Relaxed structures: P63/mmc Pm(0001) on Fm-3m BaF2(111)

4 cells of Pm(0001) on 3 of BaF2(111), with [2-1-10] along [1-21]; the film is strained by +3.0% and +3.0% in the plane and −3.0% along its normal. The learned potential PET-MAD placed the film on the substrate, for up to three pairs of terminations. DFT then relaxed up to 6 Å on each side of the interface, with the rest of the substrate held and the rest of the film rigid, and the same atoms of each slab alone.

The interface (Ba18F36Pm16), relaxed in r2SCAN+rVV10:
70
Lattice="0 7.5386 0 -6.5286 -3.7693 0 0 0 44.8" pbc="T T F"
F -4.352 -0.002 7.061
F -2.176 3.768 7.061
F 0 7.537 7.061
Ba -2.179 1.251 7.886
Ba -4.355 5.02 7.886
Ba -0.003 5.02 7.886
F -4.353 2.509 8.794
F -0.001 2.509 8.794
F -2.177 6.278 8.794
F -4.352 -2.511 10.53
F -6.528 1.258 10.53
F -2.175 1.258 10.53
Ba -2.181 -1.257 11.44
Ba -4.357 2.512 11.44
Ba -0.004 2.512 11.44
F -4.352 0 12.341
F 0 0 12.341
F -2.176 3.769 12.341
F -2.176 -1.256 14.118
F -4.352 2.513 14.118
F 0 2.513 14.118
Ba -4.352 0 15.007
Ba 0 0 15.007
Ba -2.176 3.769 15.007
F -4.352 -2.513 15.895
F -2.176 1.256 15.895
F 0 5.026 15.895
F -4.352 0 17.672
F 0 0 17.672
F -2.176 3.769 17.672
Ba -4.352 -2.513 18.56
Ba -2.176 1.256 18.56
Ba 0 5.026 18.56
F -2.176 -1.256 19.449
F -4.352 2.513 19.449
F 0 2.513 19.449
F -4.352 -2.513 21.226
F -2.176 1.256 21.226
F 0 5.026 21.226
Ba -2.177 -1.256 22.083
Ba -4.354 2.513 22.121
Ba 0 2.513 22.129
F -4.34 -0.006 23.021
F -2.179 3.785 23.015
F -0.013 7.53 23.017
F -2.182 -1.253 24.756
F -4.354 2.513 24.769
F -0.004 2.513 24.779
Ba -4.298 -0.022 25.687
Ba -2.192 3.836 25.678
Ba -0.056 7.5 25.683
F -4.52 -2.577 26.647
F -6.406 1.152 26.629
F -2.153 1.431 26.649
Pm -5.844 0.873 29.009
Pm -2.227 2.087 29.013
Pm -5.067 4.584 29.021
Pm -2.198 -1.257 29.648
Pm -0.062 2.499 31.944
Pm -3.462 0.633 32.101
Pm -3.249 4.315 32.111
Pm -0.002 6.39 32.106
Pm -5.527 -3.132 34.987
Pm -2.262 -1.247 34.987
Pm -5.527 0.637 34.987
Pm -2.262 2.522 34.987
Pm -4.453 -1.245 37.752
Pm -1.189 0.639 37.752
Pm -4.453 2.524 37.752
Pm -1.189 4.409 37.752

The strained slab of P63/mmc Pm(0001) alone (Pm16), relaxed in r2SCAN+rVV10:
16
Lattice="0 7.5386 0 -6.5286 -3.7693 0 0 0 22.4" pbc="T T F"
Pm -5.48 -3.104 7.037
Pm -2.228 -1.221 7.033
Pm -5.482 0.66 7.021
Pm -2.226 2.549 7.085
Pm -3.316 0.656 9.823
Pm -0.035 2.546 9.822
Pm -3.315 4.441 9.83
Pm -0.049 6.305 9.811
Pm -5.468 -3.071 12.803
Pm -2.203 -1.186 12.803
Pm -5.468 0.698 12.803
Pm -2.203 2.583 12.803
Pm -4.394 -1.184 15.567
Pm -1.13 0.701 15.567
Pm -4.394 2.585 15.567
Pm -1.13 4.47 15.567
